Relaxed surfaces of SiCr7YCa7O32 (I222)

Miller indices refer to the conventional cell with roughly a = 10.2 Å, b = 20.4 Å, c = 6.2 Å. A slab's termination, or an adsorbate's site, needn't be the most stable one. Unless it was free, the lattice is the bulk crystal's, which may come from another functional.

A (120) slab (14 Ca, 14 Cr, 64 O, 2 Si and 2 Y atoms, net moment 2 μB), relaxed in r2SCAN+U:
96
Lattice="6.2333 0 0 0 28.8308 0 0 0 21.5869" pbc="T T F"
O 5.683 10.777 6.427
O 5.222 14.447 6.413
O 5.215 21.625 6.435
O 5.65 3.54 6.484
O 5.207 7.174 6.463
O 5.684 18.041 6.452
O 5.655 25.294 6.454
O 5.071 0.006 6.658
O 1.141 1.25 7.638
O 3.619 4.867 7.648
O 1.031 8.474 7.644
O 3.629 9.497 7.632
O 3.629 12.096 7.589
O 1.036 13.125 7.585
Cr 0.024 14.432 7.642
O 1.053 15.729 7.609
O 1.051 20.345 7.631
O 1.024 22.95 7.605
O 3.621 23.964 7.608
O 1.139 27.583 7.63
Si 0.118 0.002 7.7
O 3.623 2.267 7.738
Cr 4.643 3.577 7.728
O 1.019 5.872 7.651
Cr 0.006 7.175 7.693
Cr 4.651 10.796 7.656
O 3.664 16.739 7.67
Cr 4.68 18.035 7.693
O 3.662 19.329 7.682
Cr 0.018 21.642 7.663
Cr 4.645 25.254 7.696
O 3.625 26.563 7.709
Ca 1.499 3.504 7.847
Ca 3.139 7.179 7.84
Ca 1.515 10.797 7.809
Ca 3.158 14.397 7.791
Ca 3.149 21.669 7.813
Ca 1.499 25.327 7.822
Y 3.061 -0.001 7.861
Ca 1.565 18.037 7.921
O 5.237 -0.002 8.908
O 5.265 7.182 9.036
O 5.623 10.818 8.998
O 5.285 14.423 8.982
O 5.692 18.029 9.033
O 5.279 21.65 9.005
O 5.623 25.208 9.029
O 5.626 3.616 9.059
O 2.509 14.41 10.027
O 2.168 3.602 10.106
O 2.506 7.201 10.087
O 2.149 10.838 10.05
O 2.506 21.646 10.053
O 2.162 25.204 10.077
O 2.576 28.818 10.055
O 2.12 18.025 10.178
Ca 0.021 10.841 11.245
Ca 4.614 14.518 11.239
Y 6.177 18.021 11.227
Ca 4.683 28.816 11.165
Ca 0.041 3.624 11.295
Ca 4.631 7.224 11.277
Ca 4.615 21.526 11.258
Ca 0.033 25.182 11.269
O 0.55 1.282 11.417
Cr 3.14 3.59 11.445
Cr 1.534 7.225 11.428
O 4.147 9.547 11.445
Cr 3.122 10.846 11.394
O 4.135 12.149 11.435
O 0.502 13.153 11.432
Cr 1.526 14.444 11.358
O 0.506 15.754 11.354
Si 3.233 18.022 11.386
O 0.508 20.289 11.37
Cr 1.528 21.598 11.386
Cr 3.135 25.211 11.418
O 0.546 27.523 11.408
Cr 1.564 28.816 11.395
O 4.17 2.293 11.475
O 4.152 4.897 11.505
O 0.512 5.925 11.497
O 0.512 8.524 11.45
O 4.256 16.773 11.45
O 4.256 19.271 11.454
O 0.504 22.888 11.476
O 4.14 23.903 11.475
O 4.168 26.508 11.45
O 1.954 18.018 12.427
O 2.089 10.849 12.623
O 2.533 14.475 12.602
O 2.539 21.555 12.628
O 2.099 25.229 12.646
O 2.568 28.811 12.636
O 2.106 3.573 12.674
O 2.565 7.245 12.658

A (120) slab with H added as an adsorbate (14 Ca, 14 Cr, 1 H, 64 O, 2 Si and 2 Y atoms, net moment 1 μB), relaxed in r2SCAN+U with the first 40 atoms held:
97
Lattice="6.2333 0 0 0 28.8308 0 0 0 21.5869" pbc="T T F"
O 5.683 10.777 6.427
O 5.222 14.447 6.413
O 5.215 21.625 6.435
O 5.65 3.54 6.484
O 5.207 7.174 6.463
O 5.684 18.041 6.452
O 5.655 25.294 6.454
O 5.071 0.006 6.658
O 1.141 1.25 7.638
O 3.619 4.867 7.648
O 1.031 8.474 7.644
O 3.629 9.497 7.632
O 3.629 12.096 7.589
O 1.036 13.125 7.585
Cr 0.024 14.432 7.642
O 1.053 15.729 7.609
O 1.051 20.345 7.631
O 1.024 22.95 7.605
O 3.621 23.964 7.608
O 1.139 27.583 7.63
Si 0.118 0.002 7.7
O 3.623 2.267 7.738
Cr 4.643 3.577 7.728
O 1.019 5.872 7.651
Cr 0.006 7.175 7.693
Cr 4.651 10.796 7.656
O 3.664 16.739 7.67
Cr 4.68 18.035 7.693
O 3.662 19.329 7.682
Cr 0.018 21.642 7.663
Cr 4.645 25.254 7.696
O 3.625 26.563 7.709
Ca 1.499 3.504 7.847
Ca 3.139 7.179 7.84
Ca 1.515 10.797 7.809
Ca 3.158 14.397 7.791
Ca 3.149 21.669 7.813
Ca 1.499 25.327 7.822
Y 3.061 -0.001 7.861
Ca 1.565 18.037 7.921
O 5.237 28.826 8.908
O 5.265 7.181 9.036
O 5.622 10.817 8.998
O 5.285 14.425 8.985
O 5.686 18.032 9.031
O 5.278 21.655 9.007
O 5.623 25.207 9.029
O 5.625 3.615 9.06
O 2.147 10.841 10.049
O 2.479 14.44 10.049
O 2.168 3.6 10.106
O 2.505 7.204 10.088
O 2.048 18.006 10.136
O 2.475 21.635 10.079
O 2.158 25.194 10.08
O 2.574 28.817 10.056
Ca 0.024 10.853 11.242
Ca 4.612 14.551 11.237
Y 6.209 18.015 11.2
Ca 4.615 21.506 11.242
Ca 4.682 28.814 11.163
Ca 0.042 3.628 11.294
Ca 4.631 7.233 11.276
Si 3.177 18.031 11.301
Ca 0.033 25.178 11.268
O 0.55 1.279 11.42
Cr 3.142 3.59 11.444
Cr 1.535 7.229 11.431
O 4.152 9.557 11.445
Cr 3.126 10.857 11.389
O 4.137 12.16 11.417
O 0.498 13.171 11.449
Cr 1.53 14.454 11.4
O 4.215 16.784 11.376
O 4.214 19.278 11.403
Cr 1.529 21.585 11.429
Cr 3.135 25.2 11.419
O 0.546 27.519 11.411
Cr 1.564 28.813 11.396
O 4.172 2.292 11.475
O 4.152 4.897 11.502
O 0.511 5.93 11.5
O 0.516 8.53 11.455
O 0.521 15.779 11.466
O 0.508 20.273 11.453
O 0.512 22.877 11.527
O 4.141 23.892 11.471
O 4.168 26.497 11.452
O 2.095 10.867 12.621
O 2.561 14.437 12.626
O 2.07 18.07 12.604
O 2.57 28.808 12.636
O 2.107 3.573 12.674
O 2.568 7.248 12.659
O 2.558 21.531 12.661
O 2.103 25.216 12.65
H 2.295 18.689 13.301

A (120) slab with H added as an adsorbate (14 Ca, 14 Cr, 1 H, 64 O, 2 Si and 2 Y atoms, net moment 1 μB), relaxed in r2SCAN+U with the first 40 atoms held:
97
Lattice="6.2333 0 0 0 28.8308 0 0 0 21.5869" pbc="T T F"
O 5.683 10.777 6.427
O 5.222 14.447 6.413
O 5.215 21.625 6.435
O 5.65 3.54 6.484
O 5.207 7.174 6.463
O 5.684 18.041 6.452
O 5.655 25.294 6.454
O 5.071 0.006 6.658
O 1.141 1.25 7.638
O 3.619 4.867 7.648
O 1.031 8.474 7.644
O 3.629 9.497 7.632
O 3.629 12.096 7.589
O 1.036 13.125 7.585
Cr 0.024 14.432 7.642
O 1.053 15.729 7.609
O 1.051 20.345 7.631
O 1.024 22.95 7.605
O 3.621 23.964 7.608
O 1.139 27.583 7.63
Si 0.118 0.002 7.7
O 3.623 2.267 7.738
Cr 4.643 3.577 7.728
O 1.019 5.872 7.651
Cr 0.006 7.175 7.693
Cr 4.651 10.796 7.656
O 3.664 16.739 7.67
Cr 4.68 18.035 7.693
O 3.662 19.329 7.682
Cr 0.018 21.642 7.663
Cr 4.645 25.254 7.696
O 3.625 26.563 7.709
Ca 1.499 3.504 7.847
Ca 3.139 7.179 7.84
Ca 1.515 10.797 7.809
Ca 3.158 14.397 7.791
Ca 3.149 21.669 7.813
Ca 1.499 25.327 7.822
Y 3.061 -0.001 7.861
Ca 1.565 18.037 7.921
O 5.237 28.82 8.907
O 5.265 7.177 9.036
O 5.622 10.812 8.998
O 5.283 14.412 8.981
O 5.265 21.663 9.006
O 5.623 25.205 9.031
O 5.625 3.611 9.06
O 5.661 18.067 9.053
O 2.508 14.328 10.019
O 2.167 3.579 10.107
O 2.505 7.171 10.089
O 2.145 10.802 10.052
O 2.113 17.982 10.085
O 2.474 21.614 10.064
O 2.162 25.192 10.082
O 2.574 28.803 10.056
Ca 0.014 10.799 11.244
Ca 4.599 14.521 11.226
Ca 4.615 21.609 11.191
Ca 4.684 28.817 11.162
Ca 0.039 3.613 11.296
Ca 4.633 7.209 11.277
Cr 1.521 14.363 11.345
O 0.488 15.664 11.308
Y 0.11 17.911 11.281
Ca 0.031 25.19 11.268
O 0.553 1.266 11.418
Cr 3.139 3.568 11.446
Cr 1.537 7.192 11.432
O 4.154 9.516 11.439
Cr 3.12 10.813 11.394
O 4.123 12.12 11.437
O 0.501 13.077 11.442
O 4.252 16.805 11.418
Si 3.019 17.85 11.436
O 0.437 20.284 11.386
Cr 1.499 21.562 11.396
Cr 3.131 25.203 11.422
O 0.541 27.508 11.409
Cr 1.564 28.801 11.396
O 4.174 2.272 11.475
O 4.147 4.875 11.506
O 0.511 5.894 11.499
O 0.516 8.489 11.46
O 0.507 22.875 11.485
O 4.149 23.897 11.479
O 4.158 26.5 11.457
O 3.98 19.289 11.734
O 2.09 10.803 12.626
O 2.525 14.435 12.588
O 1.88 17.857 12.572
H 3.588 19.607 12.563
O 2.527 21.502 12.635
O 2.097 25.215 12.65
O 2.567 28.794 12.636
O 2.106 3.547 12.676
O 2.569 7.209 12.661

A (120) slab with H added as an adsorbate (14 Ca, 14 Cr, 1 H, 64 O, 2 Si and 2 Y atoms, net moment 1 μB), relaxed in r2SCAN+U with the first 40 atoms held:
97
Lattice="6.2333 0 0 0 28.8308 0 0 0 21.5869" pbc="T T F"
O 5.683 10.777 6.427
O 5.222 14.447 6.413
O 5.215 21.625 6.435
O 5.65 3.54 6.484
O 5.207 7.174 6.463
O 5.684 18.041 6.452
O 5.655 25.294 6.454
O 5.071 0.006 6.658
O 1.141 1.25 7.638
O 3.619 4.867 7.648
O 1.031 8.474 7.644
O 3.629 9.497 7.632
O 3.629 12.096 7.589
O 1.036 13.125 7.585
Cr 0.024 14.432 7.642
O 1.053 15.729 7.609
O 1.051 20.345 7.631
O 1.024 22.95 7.605
O 3.621 23.964 7.608
O 1.139 27.583 7.63
Si 0.118 0.002 7.7
O 3.623 2.267 7.738
Cr 4.643 3.577 7.728
O 1.019 5.872 7.651
Cr 0.006 7.175 7.693
Cr 4.651 10.796 7.656
O 3.664 16.739 7.67
Cr 4.68 18.035 7.693
O 3.662 19.329 7.682
Cr 0.018 21.642 7.663
Cr 4.645 25.254 7.696
O 3.625 26.563 7.709
Ca 1.499 3.504 7.847
Ca 3.139 7.179 7.84
Ca 1.515 10.797 7.809
Ca 3.158 14.397 7.791
Ca 3.149 21.669 7.813
Ca 1.499 25.327 7.822
Y 3.061 -0.001 7.861
Ca 1.565 18.037 7.921
O 5.237 28.827 8.907
O 5.265 7.181 9.036
O 5.623 10.818 8.998
O 5.284 14.421 8.983
O 5.686 18.031 9.032
O 5.278 21.652 9.006
O 5.623 25.208 9.029
O 5.626 3.615 9.059
O 2.482 14.429 10.044
O 2.169 3.604 10.106
O 2.505 7.207 10.088
O 2.147 10.843 10.05
O 2.054 18.022 10.142
O 2.481 21.632 10.071
O 2.159 25.203 10.078
O 2.574 28.822 10.055
Ca 0.022 10.852 11.242
Ca 4.609 14.544 11.227
Y 6.21 18.021 11.197
Ca 4.611 21.507 11.247
Ca 4.682 28.814 11.163
Ca 0.042 3.628 11.294
Ca 4.631 7.232 11.275
Si 3.182 18.026 11.307
Ca 0.033 25.179 11.267
O 0.549 1.282 11.419
Cr 3.141 3.592 11.444
Cr 1.534 7.231 11.431
O 4.149 9.557 11.445
Cr 3.124 10.856 11.391
O 4.135 12.159 11.424
Cr 1.527 14.453 11.392
O 0.511 15.77 11.436
O 4.225 16.782 11.39
O 4.224 19.269 11.405
O 0.511 20.277 11.446
Cr 1.528 21.592 11.418
Cr 3.135 25.206 11.417
O 0.547 27.523 11.409
Cr 1.564 28.817 11.396
O 4.171 2.294 11.476
O 4.153 4.899 11.502
O 0.513 5.931 11.5
O 0.514 8.531 11.455
O 0.501 13.166 11.456
O 0.502 22.881 11.5
O 4.139 23.897 11.468
O 4.168 26.502 11.453
O 2.093 10.863 12.623
O 2.554 14.462 12.623
O 2.06 18.028 12.592
O 2.555 21.566 12.649
O 2.1 25.219 12.648
O 2.569 28.812 12.635
O 2.107 3.576 12.674
O 2.567 7.251 12.659
H 2.378 18.143 13.489

A (120) slab (14 Ca, 14 Cr, 64 O, 2 Si and 2 Y atoms, net moment 2 μB), relaxed in r2SCAN+U with the first 40 atoms held:
96
Lattice="6.2333 0 0 0 28.8308 0 0 0 21.5869" pbc="T T F"
O 5.683 10.777 6.427
O 5.222 14.447 6.413
O 5.215 21.625 6.435
O 5.65 3.54 6.484
O 5.207 7.174 6.463
O 5.684 18.041 6.452
O 5.655 25.294 6.454
O 5.071 0.006 6.658
O 1.141 1.25 7.638
O 3.619 4.867 7.648
O 1.031 8.474 7.644
O 3.629 9.497 7.632
O 3.629 12.096 7.589
O 1.036 13.125 7.585
Cr 0.024 14.432 7.642
O 1.053 15.729 7.609
O 1.051 20.345 7.631
O 1.024 22.95 7.605
O 3.621 23.964 7.608
O 1.139 27.583 7.63
Si 0.118 0.002 7.7
O 3.623 2.267 7.738
Cr 4.643 3.577 7.728
O 1.019 5.872 7.651
Cr 0.006 7.175 7.693
Cr 4.651 10.796 7.656
O 3.664 16.739 7.67
Cr 4.68 18.035 7.693
O 3.662 19.329 7.682
Cr 0.018 21.642 7.663
Cr 4.645 25.254 7.696
O 3.625 26.563 7.709
Ca 1.499 3.504 7.847
Ca 3.139 7.179 7.84
Ca 1.515 10.797 7.809
Ca 3.158 14.397 7.791
Ca 3.149 21.669 7.813
Ca 1.499 25.327 7.822
Y 3.061 -0.001 7.861
Ca 1.565 18.037 7.921
O 5.237 28.827 8.908
O 5.265 7.182 9.036
O 5.623 10.819 8.998
O 5.286 14.424 8.986
O 5.68 18.029 9.04
O 5.28 21.648 9.009
O 5.623 25.208 9.028
O 5.625 3.616 9.059
O 2.147 10.85 10.047
O 2.483 14.449 10.05
O 2.168 3.608 10.105
O 2.505 7.212 10.087
O 2.056 18.029 10.107
O 2.482 21.618 10.075
O 2.16 25.204 10.075
O 2.574 28.823 10.055
Ca 0.025 10.856 11.243
Ca 4.62 14.538 11.237
Y 6.23 18.027 11.215
Ca 4.682 28.818 11.164
Ca 0.042 3.631 11.295
Ca 4.631 7.235 11.276
Si 3.168 18.027 11.291
Ca 4.62 21.519 11.257
Ca 0.036 25.181 11.267
O 0.549 1.284 11.418
Cr 3.141 3.597 11.444
Cr 1.534 7.236 11.429
O 4.148 9.561 11.443
Cr 3.127 10.862 11.387
O 4.143 12.163 11.414
O 0.5 13.184 11.446
Cr 1.539 14.461 11.403
O 4.196 16.775 11.37
O 4.193 19.281 11.38
Cr 1.539 21.593 11.428
Cr 3.138 25.207 11.412
O 0.547 27.524 11.408
Cr 1.564 28.819 11.395
O 4.17 2.298 11.475
O 4.154 4.903 11.5
O 0.513 5.936 11.499
O 0.514 8.537 11.453
O 0.538 15.797 11.482
O 0.539 20.256 11.494
O 0.499 22.87 11.485
O 4.146 23.901 11.457
O 4.168 26.505 11.452
O 2.097 10.877 12.618
O 2.573 14.428 12.624
O 2.094 18.022 12.614
O 2.574 21.615 12.648
O 2.104 25.212 12.643
O 2.569 28.814 12.634
O 2.107 3.582 12.673
O 2.567 7.256 12.658
